Relaxed structures from a DFT study of W on Mo's site beside an adatom of H in free-standing monolayer 2H-MoS2

They can include metastable forms and reference structures, such as a clean host or a free molecule. Learned potentials proposed many of the starting structures, and made any amorphous part.

A slab (HMo35S72W, charge -2, net moment 3 μB), relaxed in r2SCAN+rVV10:
109
Lattice="19.0338 0 0 -9.5169 16.4837 0 0 0 19" pbc="T T F"
S 0 1.817 7.406
S 3.174 1.827 7.404
S 6.344 1.822 7.399
S 9.517 1.822 7.396
S 12.69 1.822 7.398
S 15.861 1.827 7.403
S -1.585 4.572 7.398
S 1.586 4.572 7.398
S 4.756 4.573 7.393
S 7.929 4.57 7.388
S 11.105 4.57 7.387
S 14.278 4.573 7.393
S -3.17 7.324 7.397
S 0 7.323 7.4
S 3.17 7.324 7.397
S 6.335 7.317 7.386
S 9.517 7.317 7.381
S 12.699 7.317 7.386
S -4.76 10.078 7.407
S -1.587 10.074 7.407
S 1.587 10.073 7.407
S 4.76 10.078 7.408
S 7.911 10.056 7.371
S 11.124 10.057 7.371
S -6.36 12.828 7.434
S -3.18 12.82 7.415
S 0 12.818 7.409
S 3.18 12.82 7.415
S 6.36 12.828 7.434
S -7.936 15.555 7.43
S -4.763 15.561 7.414
S -1.588 15.561 7.406
S 1.588 15.561 7.406
S 4.763 15.561 7.414
S 7.936 15.555 7.43
S 9.517 12.823 7.465
Mo 4.762 2.747 8.949
Mo 7.931 2.743 8.944
Mo 11.103 2.743 8.944
Mo 14.272 2.747 8.949
Mo 0 5.489 8.949
Mo 3.173 5.491 8.947
Mo 6.344 5.489 8.94
Mo 9.517 5.487 8.935
Mo 12.69 5.489 8.94
Mo 15.862 5.491 8.947
Mo 4.759 8.236 8.948
Mo 7.925 8.228 8.932
Mo 11.109 8.228 8.932
Mo 14.275 8.236 8.947
Mo 9.517 10.927 8.893
W 0 0.004 8.973
Mo 3.177 0.007 8.966
Mo 15.857 0.007 8.965
Mo 1.588 2.745 8.955
Mo 17.446 2.745 8.954
Mo -1.587 8.238 8.952
Mo 1.587 8.238 8.952
Mo -3.173 10.985 8.961
Mo 0 10.986 8.959
Mo 3.173 10.985 8.961
Mo 6.351 10.984 8.963
Mo 12.683 10.984 8.963
Mo -7.93 13.744 9.012
Mo -4.763 13.736 8.973
Mo -1.585 13.733 8.961
Mo 1.586 13.733 8.961
Mo 4.763 13.736 8.973
Mo 7.931 13.744 9.012
Mo -3.172 16.48 8.958
Mo 0 16.479 8.953
Mo 3.172 16.48 8.957
S 0 1.839 10.515
S 3.18 1.844 10.508
S 6.349 1.834 10.501
S 9.517 1.832 10.498
S 12.685 1.834 10.501
S 15.854 1.844 10.508
S -1.588 4.578 10.501
S 1.588 4.578 10.501
S 4.762 4.58 10.497
S 7.933 4.577 10.491
S 11.101 4.577 10.491
S 14.272 4.579 10.497
S -3.174 7.32 10.5
S 0 7.32 10.502
S 3.174 7.32 10.5
S 6.348 7.318 10.493
S 9.517 7.317 10.481
S 12.687 7.318 10.493
S -4.761 10.062 10.507
S -1.586 10.065 10.509
S 1.586 10.065 10.509
S 4.761 10.062 10.507
S 7.942 10.056 10.489
S 11.092 10.056 10.489
S -6.332 12.805 10.533
S -3.168 12.815 10.515
S 0 12.816 10.511
S 3.169 12.815 10.515
S 6.332 12.805 10.533
S -7.921 15.598 10.531
S -4.753 15.573 10.518
S -1.584 15.567 10.508
S 1.585 15.567 10.508
S 4.754 15.573 10.518
S 7.922 15.598 10.531
S 9.517 12.921 10.685
H 9.515 13.95 11.629

A slab (HMo35S72W, charge -2, net moment 1 μB), relaxed in r2SCAN+rVV10:
109
Lattice="19.0338 0 0 -9.5169 16.4837 0 0 0 19" pbc="T T F"
S 12.662 1.813 7.343
S 14.277 4.61 7.343
S -0.019 1.827 7.449
S 3.171 1.831 7.409
S 6.339 1.828 7.396
S 9.506 1.823 7.378
S 15.89 1.814 7.437
S -1.586 4.546 7.438
S 1.575 4.57 7.42
S 4.75 4.577 7.405
S 7.924 4.578 7.387
S 11.096 4.582 7.368
S -3.166 7.322 7.399
S -0.005 7.308 7.421
S 3.167 7.324 7.412
S 6.337 7.329 7.4
S 9.513 7.331 7.387
S 12.69 7.338 7.378
S -4.754 10.075 7.397
S -1.581 10.07 7.408
S 1.586 10.072 7.415
S 4.757 10.078 7.412
S 7.927 10.08 7.405
S 11.102 10.078 7.396
S -6.346 12.824 7.404
S -3.172 12.819 7.404
S 0.004 12.816 7.408
S 3.184 12.832 7.421
S 6.346 12.833 7.42
S 9.516 12.82 7.409
S -7.94 15.572 7.419
S -4.763 15.566 7.404
S -1.587 15.562 7.397
S 1.592 15.563 7.399
S 4.786 15.583 7.438
S 7.924 15.586 7.449
Mo 14.245 2.763 8.828
Mo 9.517 0 8.943
Mo 12.686 0.018 8.948
Mo 7.933 2.744 8.941
Mo 11.099 2.744 8.916
Mo 6.345 5.494 8.949
Mo 9.517 5.494 8.931
Mo 12.689 5.498 8.916
Mo 15.844 5.486 8.948
Mo -4.759 8.24 8.943
Mo 7.93 8.241 8.949
Mo 11.106 8.24 8.941
Mo 3.179 0.002 8.965
Mo 15.881 0.028 9.042
Mo 1.601 2.741 8.974
Mo 4.763 2.744 8.957
Mo 17.432 2.714 9.042
Mo -0.003 5.48 8.981
Mo 3.168 5.491 8.965
Mo -1.592 8.24 8.963
Mo 1.583 8.238 8.967
Mo 4.756 8.242 8.96
Mo -6.343 10.987 8.952
Mo -3.171 10.988 8.956
Mo -0.001 10.989 8.964
Mo 3.173 10.992 8.967
Mo 6.344 10.993 8.965
Mo 9.521 10.986 8.957
Mo -4.758 13.735 8.957
Mo -1.585 13.734 8.956
Mo 1.584 13.741 8.963
Mo 4.769 13.745 8.981
Mo 7.943 13.725 8.974
Mo 11.103 13.728 8.965
W -9.506 16.477 8.992
Mo -3.171 16.482 8.952
S 3.193 1.829 10.523
S 6.355 1.831 10.503
S 9.528 1.835 10.49
S 12.722 1.864 10.466
S 14.263 4.532 10.466
S -1.606 4.595 10.538
S 1.591 4.574 10.529
S 4.766 4.577 10.508
S 7.94 4.577 10.492
S 11.109 4.575 10.469
S -3.188 7.316 10.503
S -0.007 7.323 10.52
S 3.174 7.325 10.516
S 6.348 7.323 10.505
S 9.522 7.317 10.492
S 12.691 7.313 10.49
S -4.76 10.065 10.503
S -1.59 10.073 10.516
S 1.584 10.074 10.518
S 4.759 10.071 10.516
S 7.935 10.067 10.508
S 11.108 10.063 10.503
S -6.338 12.814 10.511
S -3.172 12.82 10.509
S -0.002 12.822 10.516
S 3.17 12.827 10.52
S 6.35 12.818 10.529
S 9.529 12.802 10.523
S -7.915 15.558 10.53
S -4.75 15.565 10.511
S -1.58 15.572 10.503
S 1.586 15.585 10.503
S 4.734 15.576 10.538
S 0.033 1.817 10.552
S 7.959 15.545 10.552
S 16.013 1.743 10.786
H 16.985 1.183 11.657

A slab (HMo35S72W, charge +1), relaxed in HSE06:
109
Lattice="18.902 0 0 -9.451 16.3696 0 0 0 19" pbc="T T F"
S 0.02 1.818 7.327
S 3.169 1.817 7.319
S 6.313 1.814 7.316
S 9.459 1.814 7.32
S 12.602 1.818 7.329
S -1.556 4.546 7.329
S 1.59 4.542 7.325
S 4.739 4.544 7.316
S 7.886 4.543 7.317
S 11.034 4.543 7.326
S 14.178 4.547 7.329
S -3.139 7.265 7.324
S 0.015 7.27 7.321
S 3.164 7.269 7.317
S 6.312 7.269 7.315
S 9.46 7.269 7.317
S 12.609 7.271 7.32
S -4.715 9.995 7.316
S -1.563 9.995 7.316
S 1.588 9.996 7.316
S 4.738 9.995 7.317
S 7.885 9.994 7.316
S 11.037 9.995 7.316
S -6.292 12.725 7.315
S -3.139 12.726 7.315
S 0.013 12.725 7.316
S 3.163 12.722 7.321
S 6.313 12.721 7.325
S 9.462 12.717 7.319
S 4.736 15.444 7.329
S 7.886 15.443 7.327
S -7.866 15.455 7.32
S -4.715 15.456 7.315
S -1.563 15.455 7.316
S 1.59 15.455 7.324
S 15.759 1.815 7.383
Mo 3.168 -0.001 8.867
Mo -1.524 2.749 8.891
Mo 1.603 2.722 8.876
Mo 4.742 2.725 8.866
Mo 7.885 2.724 8.866
Mo 11.025 2.722 8.876
Mo 14.14 2.749 8.891
Mo -3.139 5.449 8.878
Mo 0.017 5.458 8.876
Mo 3.166 5.453 8.868
Mo 6.312 5.452 8.865
Mo 9.457 5.453 8.868
Mo 12.606 5.46 8.876
Mo -4.717 8.179 8.868
Mo -1.561 8.179 8.868
Mo 1.59 8.18 8.866
Mo 4.738 8.178 8.865
Mo 7.886 8.177 8.865
Mo 11.034 8.179 8.866
Mo -6.29 10.906 8.864
Mo -3.139 10.906 8.863
Mo 0.012 10.906 8.864
Mo 3.162 10.903 8.866
Mo 6.312 10.901 8.868
Mo 9.462 10.9 8.866
Mo -7.866 13.627 8.867
Mo -4.716 13.636 8.863
Mo -1.563 13.635 8.863
Mo 1.587 13.632 8.868
Mo 4.733 13.626 8.876
Mo 7.895 13.62 8.876
Mo 6.308 16.315 8.891
W -9.439 16.363 8.876
Mo -3.139 16.363 8.864
Mo 0.009 16.365 8.868
Mo 3.162 16.364 8.878
S 15.759 1.815 10.334
S 0.042 1.81 10.434
S 3.179 1.813 10.419
S 6.313 1.812 10.414
S 9.448 1.811 10.419
S 12.58 1.811 10.433
S 1.6 4.547 10.422
S 4.742 4.543 10.415
S 7.883 4.543 10.415
S 11.025 4.548 10.421
S -1.551 4.568 10.433
S 14.173 4.57 10.433
S -3.139 7.276 10.418
S 0.018 7.28 10.419
S 3.165 7.272 10.415
S 6.312 7.269 10.414
S 9.458 7.271 10.415
S 12.606 7.281 10.419
S -4.714 10 10.413
S -1.564 10 10.413
S 1.586 9.997 10.414
S 4.736 9.992 10.415
S 7.887 9.991 10.415
S 11.038 9.996 10.414
S -6.288 12.723 10.413
S -3.14 12.726 10.41
S 0.009 12.724 10.413
S 3.155 12.714 10.419
S 6.313 12.711 10.422
S 9.47 12.709 10.419
S -7.857 15.449 10.419
S 1.58 15.45 10.418
S 4.719 15.428 10.433
S 7.904 15.428 10.434
S -4.712 15.453 10.413
S -1.566 15.452 10.413
H 15.756 1.816 11.685

A slab (HMo35S72W, net moment 1 μB), relaxed in HSE06:
109
Lattice="18.902 0 0 -9.451 16.3696 0 0 0 19" pbc="T T F"
S -0.008 1.823 7.428
S 3.153 1.819 7.4
S 6.3 1.814 7.388
S 9.443 1.81 7.381
S 12.578 1.798 7.363
S -1.568 4.527 7.435
S 1.574 4.544 7.411
S 4.724 4.547 7.394
S 7.873 4.545 7.383
S 11.025 4.548 7.376
S 14.183 4.578 7.363
S -3.139 7.271 7.404
S 0.003 7.266 7.412
S 3.15 7.274 7.402
S 6.299 7.276 7.391
S 9.451 7.279 7.383
S 12.605 7.287 7.381
S -4.718 10.003 7.393
S -1.568 9.999 7.403
S 1.58 10.001 7.406
S 4.727 10.004 7.402
S 7.875 10.005 7.394
S 11.03 10.006 7.388
S -6.298 12.731 7.393
S -3.145 12.729 7.396
S 0.007 12.728 7.403
S 3.16 12.733 7.412
S 6.303 12.734 7.411
S 9.452 12.729 7.4
S -7.876 15.46 7.401
S -4.724 15.458 7.393
S -1.571 15.454 7.393
S 1.585 15.453 7.404
S 4.747 15.464 7.435
S 7.868 15.465 7.428
S 15.763 1.812 7.461
Mo 3.16 0 8.947
Mo 4.733 2.727 8.941
Mo 7.877 2.726 8.932
Mo 11.017 2.724 8.922
Mo 14.127 2.757 8.873
Mo 6.304 5.455 8.936
Mo 9.451 5.457 8.926
Mo 12.6 5.467 8.921
Mo -4.724 8.185 8.94
Mo 4.729 8.183 8.946
Mo 7.878 8.182 8.936
Mo 11.028 8.185 8.932
Mo -6.296 10.911 8.939
Mo -3.146 10.911 8.945
Mo 9.456 10.907 8.941
Mo -7.871 13.632 8.947
Mo -4.722 13.639 8.942
Mo -1.572 13.639 8.945
Mo -3.147 16.367 8.939
Mo 0.001 16.368 8.94
Mo -1.563 2.722 9.011
Mo 1.594 2.728 8.96
Mo -3.145 5.455 8.957
Mo 0.006 5.452 8.968
Mo 3.155 5.455 8.95
Mo -1.572 8.184 8.954
Mo 1.58 8.183 8.954
Mo 0.004 10.911 8.952
Mo 3.154 10.91 8.954
Mo 6.304 10.909 8.951
Mo 1.577 13.638 8.954
Mo 4.732 13.638 8.968
Mo 7.885 13.625 8.96
W -9.439 16.363 8.967
Mo 3.154 16.366 8.957
Mo 6.312 16.362 9.011
S 0.043 1.812 10.523
S 3.174 1.816 10.497
S 6.31 1.817 10.485
S 9.452 1.822 10.48
S 12.6 1.835 10.472
S 1.591 4.547 10.509
S 4.737 4.545 10.49
S 7.883 4.546 10.478
S 11.027 4.547 10.466
S 14.162 4.54 10.472
S -1.575 4.568 10.523
S -3.155 7.279 10.497
S 0.005 7.28 10.505
S 3.159 7.274 10.498
S 6.308 7.271 10.487
S 9.456 7.27 10.478
S 12.599 7.273 10.48
S -4.724 10.001 10.489
S -1.575 10.005 10.499
S 1.578 10.002 10.501
S 4.731 9.997 10.498
S 7.883 9.994 10.49
S 11.032 9.996 10.485
S -6.294 12.725 10.49
S -3.148 12.731 10.491
S -0.001 12.731 10.499
S 3.149 12.725 10.506
S 6.309 12.718 10.509
S 9.465 12.713 10.497
S -7.856 15.449 10.505
S 4.708 15.45 10.524
S 7.903 15.427 10.523
S -4.716 15.457 10.49
S -1.573 15.46 10.489
S 1.57 15.462 10.497
S 15.86 1.756 10.691
H 16.729 1.255 11.637

A slab (HMo35S72W, net moment 1 μB), relaxed in HSE06:
109
Lattice="18.902 0 0 -9.451 16.3696 0 0 0 19" pbc="T T F"
S 3.213 1.808 7.335
S 15.689 1.808 7.335
S 6.325 1.811 7.353
S 9.451 1.811 7.351
S 12.578 1.811 7.353
S 0 1.868 7.447
S 4.74 4.543 7.364
S 7.881 4.546 7.354
S 11.022 4.546 7.354
S 14.163 4.543 7.364
S -1.585 4.562 7.37
S 1.586 4.563 7.37
S -3.156 7.276 7.359
S 0 7.277 7.36
S 3.157 7.276 7.359
S 6.304 7.275 7.355
S 9.451 7.276 7.354
S 12.598 7.275 7.355
S -4.728 10.004 7.354
S -1.576 10.001 7.354
S 1.576 10.001 7.354
S 4.728 10.004 7.354
S 7.877 10.004 7.354
S 11.025 10.004 7.354
S -6.301 12.731 7.355
S -3.149 12.727 7.352
S 0 12.726 7.351
S 3.15 12.727 7.352
S 6.302 12.731 7.355
S 9.451 12.731 7.361
S -7.871 15.46 7.355
S -4.718 15.455 7.359
S -1.571 15.452 7.351
S 1.571 15.452 7.351
S 4.718 15.454 7.359
S 7.871 15.46 7.355
Mo 3.168 0.004 8.909
Mo 15.734 0.004 8.909
Mo 1.731 2.741 8.922
Mo 4.764 2.712 8.911
Mo 7.888 2.723 8.902
Mo 11.014 2.723 8.902
Mo 14.138 2.712 8.911
Mo 17.171 2.74 8.922
Mo 0.001 5.474 8.914
Mo 3.168 5.465 8.911
Mo 6.311 5.457 8.905
Mo 9.451 5.457 8.902
Mo 12.591 5.457 8.905
Mo 15.735 5.465 8.911
Mo -1.576 8.188 8.905
Mo 1.577 8.188 8.905
Mo 4.732 8.188 8.903
Mo 7.878 8.186 8.902
Mo 11.025 8.186 8.902
Mo 14.171 8.188 8.903
Mo -6.302 10.913 8.902
Mo -3.151 10.912 8.901
Mo 0 10.911 8.901
Mo 3.151 10.912 8.901
Mo 6.303 10.913 8.902
Mo 9.451 10.911 8.903
Mo -7.871 13.637 8.908
Mo -4.722 13.634 8.902
Mo -1.573 13.635 8.9
Mo 1.574 13.635 8.9
Mo 4.722 13.634 8.903
Mo 7.871 13.637 8.908
W 9.451 16.327 8.907
Mo -3.136 16.362 8.903
Mo 0 16.362 8.9
Mo 3.137 16.362 8.903
S 0 1.875 10.32
S 9.451 7.276 10.449
S -4.727 10.005 10.45
S 4.728 10.005 10.45
S -3.147 12.727 10.45
S 0 12.727 10.448
S 3.148 12.727 10.45
S 3.231 1.798 10.492
S 6.334 1.808 10.456
S 9.451 1.81 10.452
S 12.569 1.808 10.456
S 15.671 1.797 10.493
S 4.748 4.546 10.453
S 7.884 4.546 10.451
S 11.019 4.546 10.451
S 14.155 4.546 10.453
S -1.594 4.578 10.461
S 1.595 4.578 10.462
S -3.159 7.285 10.453
S 0 7.287 10.456
S 3.16 7.285 10.453
S 6.306 7.278 10.45
S 12.597 7.278 10.45
S -1.576 10.005 10.45
S 1.576 10.006 10.45
S 7.876 10.003 10.45
S 11.026 10.003 10.45
S -6.296 12.727 10.453
S 6.297 12.727 10.453
S 9.451 12.725 10.452
S -4.712 15.45 10.45
S -1.569 15.45 10.451
S 1.569 15.45 10.451
S 4.712 15.45 10.45
S -7.865 15.454 10.461
S 7.865 15.454 10.461
H 0 1.779 11.665

A slab (HMo35S72W, charge -1), relaxed in HSE06:
109
Lattice="18.902 0 0 -9.451 16.3696 0 0 0 19" pbc="T T F"
S 12.562 1.793 7.347
S 14.179 4.594 7.347
S 3.147 1.819 7.421
S 6.293 1.816 7.405
S 9.434 1.811 7.386
S 1.564 4.543 7.433
S 4.715 4.548 7.415
S 7.865 4.548 7.396
S 11.016 4.553 7.376
S -3.143 7.277 7.409
S -0.005 7.262 7.433
S 3.143 7.275 7.424
S 6.292 7.28 7.41
S 9.445 7.285 7.396
S 12.6 7.294 7.386
S -4.723 10.01 7.406
S -1.572 10.003 7.419
S 1.574 10.004 7.426
S 4.722 10.01 7.424
S 7.87 10.012 7.415
S 11.025 10.011 7.405
S -6.303 12.736 7.413
S -3.15 12.732 7.413
S 0.002 12.73 7.419
S 3.16 12.743 7.433
S 6.299 12.744 7.433
S 9.449 12.734 7.421
S -7.881 15.463 7.426
S -4.73 15.46 7.413
S -1.58 15.454 7.406
S 1.577 15.453 7.409
S -0.02 1.821 7.461
S 15.783 1.801 7.453
S -1.576 4.515 7.455
S 4.753 15.477 7.455
S 7.864 15.476 7.461
Mo 14.136 2.752 8.815
Mo 9.446 0 8.947
Mo 7.874 2.727 8.943
Mo 11.016 2.726 8.915
Mo 9.447 5.459 8.933
Mo 12.599 5.466 8.915
Mo -4.728 8.189 8.947
Mo 11.026 8.187 8.943
Mo 3.158 0.001 8.969
Mo 12.592 0.014 8.952
Mo 1.59 2.727 8.982
Mo 4.729 2.727 8.961
Mo -0.003 5.448 8.988
Mo 3.147 5.456 8.971
Mo 6.298 5.457 8.953
Mo 15.735 5.458 8.952
Mo -1.581 8.187 8.968
Mo 1.571 8.184 8.973
Mo 4.723 8.186 8.966
Mo 7.874 8.186 8.953
Mo -6.299 10.914 8.955
Mo -3.151 10.914 8.96
Mo -0.003 10.915 8.97
Mo 3.149 10.917 8.973
Mo 6.299 10.916 8.971
Mo 9.454 10.91 8.961
Mo -7.873 13.634 8.969
Mo -4.725 13.641 8.96
Mo -1.577 13.641 8.96
Mo 1.571 13.645 8.968
Mo 4.731 13.648 8.988
Mo 7.884 13.628 8.981
W -9.438 16.362 8.997
Mo -3.15 16.368 8.955
Mo 15.772 0.023 9.052
Mo 17.317 2.699 9.052
S 3.171 1.816 10.52
S 6.311 1.819 10.501
S 9.46 1.825 10.485
S 12.634 1.856 10.456
S 1.581 4.547 10.53
S 4.733 4.547 10.508
S 7.883 4.547 10.489
S 11.031 4.544 10.462
S 14.161 4.5 10.456
S -1.599 4.57 10.537
S -3.167 7.271 10.501
S -0.008 7.278 10.521
S 3.15 7.276 10.516
S 6.304 7.273 10.504
S 9.455 7.269 10.489
S 12.6 7.264 10.485
S -4.728 9.999 10.502
S -1.582 10.006 10.514
S 1.571 10.006 10.518
S 4.725 10.003 10.516
S 7.879 9.997 10.508
S 11.031 9.995 10.501
S -6.295 12.725 10.509
S -3.151 12.732 10.508
S -0.005 12.737 10.514
S 3.144 12.737 10.521
S 6.304 12.727 10.53
S 9.463 12.715 10.52
S -7.854 15.448 10.531
S -4.716 15.458 10.51
S -1.573 15.465 10.502
S 1.57 15.477 10.501
S 4.694 15.47 10.537
S 0.04 1.81 10.552
S 7.903 15.43 10.552
S 15.912 1.726 10.803
H 16.876 1.168 11.653

A slab (HMo35S72W, charge +1), relaxed in rev-vdW-DF2:
109
Lattice="19.0201 0 0 -9.5101 16.4719 0 0 0 19" pbc="T T F"
S 3.184 1.837 7.304
S 6.345 1.832 7.298
S 9.51 1.831 7.295
S 12.675 1.832 7.298
S 15.836 1.837 7.304
S -1.595 4.579 7.305
S 1.595 4.579 7.305
S 4.76 4.578 7.303
S 7.927 4.577 7.295
S 11.094 4.577 7.295
S 14.26 4.578 7.303
S -3.174 7.321 7.298
S 0 7.315 7.303
S 3.174 7.321 7.298
S 6.343 7.32 7.295
S 9.51 7.32 7.294
S 12.678 7.32 7.295
S -4.756 10.064 7.294
S -1.586 10.063 7.295
S 1.586 10.063 7.295
S 4.757 10.064 7.295
S 7.926 10.062 7.294
S 11.095 10.061 7.294
S -6.342 12.806 7.297
S -3.172 12.811 7.295
S 0 12.81 7.294
S 3.172 12.811 7.295
S 6.342 12.806 7.297
S 9.51 12.801 7.3
S -7.922 15.544 7.298
S 7.923 15.544 7.298
S -4.758 15.559 7.301
S -1.586 15.557 7.295
S 1.586 15.557 7.295
S 4.758 15.558 7.301
S 0 1.828 7.357
Mo 3.171 0.004 8.873
Mo 6.342 0.001 8.866
Mo 9.51 0 8.863
Mo 12.678 0.001 8.866
Mo 15.849 0.004 8.873
Mo 4.768 2.747 8.874
Mo 7.929 2.747 8.865
Mo 11.091 2.747 8.865
Mo 14.252 2.747 8.874
Mo 1.637 2.771 8.888
Mo 17.384 2.771 8.887
Mo 0 5.485 8.874
Mo 3.177 5.499 8.874
Mo 6.346 5.493 8.867
Mo 9.51 5.491 8.864
Mo 12.675 5.493 8.867
Mo 15.843 5.499 8.874
Mo -1.588 8.235 8.867
Mo 1.588 8.235 8.867
Mo 4.759 8.236 8.865
Mo 7.926 8.234 8.864
Mo 11.094 8.234 8.864
Mo 14.261 8.236 8.865
Mo -3.171 10.98 8.863
Mo 0 10.979 8.862
Mo 3.171 10.98 8.863
Mo 6.341 10.976 8.864
Mo 9.51 10.972 8.866
Mo 12.679 10.977 8.864
Mo -4.757 13.724 8.865
Mo -1.586 13.726 8.862
Mo 1.586 13.726 8.862
Mo 4.758 13.724 8.866
Mo 7.923 13.712 8.871
Mo 11.097 13.712 8.871
W 9.51 16.412 8.876
S 0 1.827 10.337
S 6.355 1.829 10.437
S 9.51 1.829 10.433
S 12.666 1.829 10.438
S 4.769 4.583 10.44
S 7.93 4.577 10.435
S 11.091 4.577 10.435
S 14.252 4.583 10.44
S -3.177 7.332 10.438
S 0 7.325 10.435
S 3.177 7.331 10.437
S 6.344 7.323 10.435
S 9.51 7.32 10.433
S 12.676 7.323 10.435
S -4.756 10.066 10.433
S -1.585 10.067 10.432
S 1.585 10.067 10.432
S 4.756 10.065 10.433
S 7.925 10.06 10.434
S 11.096 10.06 10.434
S -6.336 12.8 10.436
S -3.169 12.81 10.431
S 0 12.81 10.43
S 3.17 12.81 10.431
S 6.336 12.8 10.436
S 9.51 12.793 10.438
S -7.912 15.533 10.448
S 7.912 15.533 10.448
S -4.751 15.554 10.434
S -1.583 15.555 10.432
S 1.583 15.555 10.432
S 4.751 15.554 10.435
S 3.205 1.828 10.45
S 15.816 1.828 10.45
S -1.6 4.6 10.45
S 1.6 4.601 10.45
H 0.002 1.784 11.706

A slab (HMo35S72W, net moment 1 μB), relaxed in rev-vdW-DF2:
109
Lattice="19.0201 0 0 -9.5101 16.4719 0 0 0 19" pbc="T T F"
S 12.663 1.824 7.346
S 14.262 4.594 7.346
S -0.008 1.832 7.395
S 3.172 1.831 7.374
S 6.339 1.828 7.367
S 9.503 1.826 7.361
S 15.857 1.826 7.421
S -1.583 4.558 7.397
S 1.583 4.573 7.381
S 4.753 4.576 7.371
S 7.922 4.576 7.364
S 11.091 4.578 7.359
S -3.166 7.314 7.376
S 0 7.313 7.38
S 3.169 7.32 7.374
S 6.338 7.322 7.369
S 9.508 7.324 7.364
S 12.679 7.329 7.361
S -4.752 10.066 7.369
S -1.582 10.063 7.374
S 1.587 10.065 7.376
S 4.756 10.068 7.374
S 7.924 10.068 7.371
S 11.096 10.068 7.368
S -6.34 12.812 7.371
S -3.168 12.81 7.371
S 0.004 12.811 7.374
S 3.177 12.815 7.381
S 6.341 12.815 7.382
S 9.51 12.809 7.374
S -7.928 15.558 7.377
S -4.755 15.556 7.371
S -1.583 15.554 7.369
S 1.593 15.556 7.376
S 4.772 15.563 7.398
S 7.919 15.563 7.396
Mo 3.176 0.001 8.943
Mo 6.342 -0.001 8.937
Mo 9.51 0.001 8.936
Mo 12.684 0.007 8.946
Mo 1.599 2.745 8.95
Mo 4.76 2.745 8.939
Mo 7.925 2.745 8.933
Mo 11.086 2.744 8.925
Mo 14.227 2.767 8.884
Mo 3.172 5.49 8.943
Mo 6.341 5.491 8.936
Mo 9.508 5.492 8.929
Mo 12.677 5.498 8.925
Mo 15.846 5.483 8.946
Mo -4.756 8.235 8.936
Mo -1.585 8.235 8.944
Mo 1.586 8.235 8.944
Mo 4.756 8.235 8.94
Mo 7.925 8.235 8.936
Mo 11.095 8.237 8.933
Mo -6.338 10.98 8.937
Mo -3.169 10.98 8.939
Mo 0.001 10.981 8.942
Mo 3.172 10.981 8.944
Mo 6.341 10.98 8.944
Mo 9.513 10.977 8.94
Mo -4.754 13.726 8.939
Mo -1.583 13.726 8.939
Mo 1.586 13.727 8.944
Mo 11.096 13.72 8.943
Mo -1.578 2.738 8.991
Mo 0.002 5.487 8.955
Mo 4.76 13.727 8.956
Mo 7.932 13.714 8.951
W -9.503 16.468 8.956
Mo 6.349 16.47 8.992
S 0.031 1.824 10.53
S 3.187 1.829 10.513
S 6.345 1.83 10.505
S 9.509 1.833 10.501
S 12.679 1.845 10.494
S -1.587 4.592 10.53
S 1.595 4.576 10.518
S 4.761 4.576 10.507
S 7.928 4.576 10.501
S 11.093 4.577 10.492
S 14.252 4.569 10.494
S -3.175 7.319 10.508
S 0.001 7.324 10.514
S 3.173 7.321 10.51
S 6.343 7.319 10.505
S 9.511 7.318 10.501
S 12.678 7.32 10.501
S -4.754 10.064 10.505
S -1.586 10.066 10.51
S 1.586 10.066 10.511
S 4.756 10.063 10.511
S 7.928 10.061 10.508
S 11.099 10.062 10.505
S -6.336 12.807 10.508
S -3.169 12.811 10.506
S -0.001 12.812 10.51
S 3.167 12.809 10.515
S 6.344 12.803 10.519
S 9.519 12.798 10.514
S -7.913 15.55 10.518
S 7.946 15.533 10.531
S -4.749 15.555 10.508
S -1.583 15.557 10.505
S 1.583 15.562 10.509
S 4.74 15.55 10.531
S 15.942 1.777 10.667
H 16.819 1.268 11.654
